Relaxed surfaces of MnSb2Se4 (R-3m)

Miller indices refer to the conventional cell with roughly a = 4.0 Å, c = 38.0 Å. A slab's termination, or an adsorbate's site, needn't be the most stable one. Unless it was free, the lattice is the bulk crystal's, which may come from another functional.

A (0001) slab (2 Mn, 4 Sb and 8 Se atoms), relaxed in r2SCAN+rVV10:
14
Lattice="3.9781 0 0 -1.989 3.4451 0 0 0 37.1792" pbc="T T F"
Se 0 2.297 7.143
Sb 0 0 8.681
Se 1.989 1.148 10.654
Mn 0 2.297 12.1
Se 0 0 13.548
Sb 1.989 1.148 15.517
Se 0 2.297 17.06
Se 1.989 1.148 20.119
Sb 0 2.297 21.662
Se 0 0 23.632
Mn 1.989 1.148 25.079
Se 0 2.297 26.525
Sb 0 0 28.498
Se 1.989 1.148 30.036
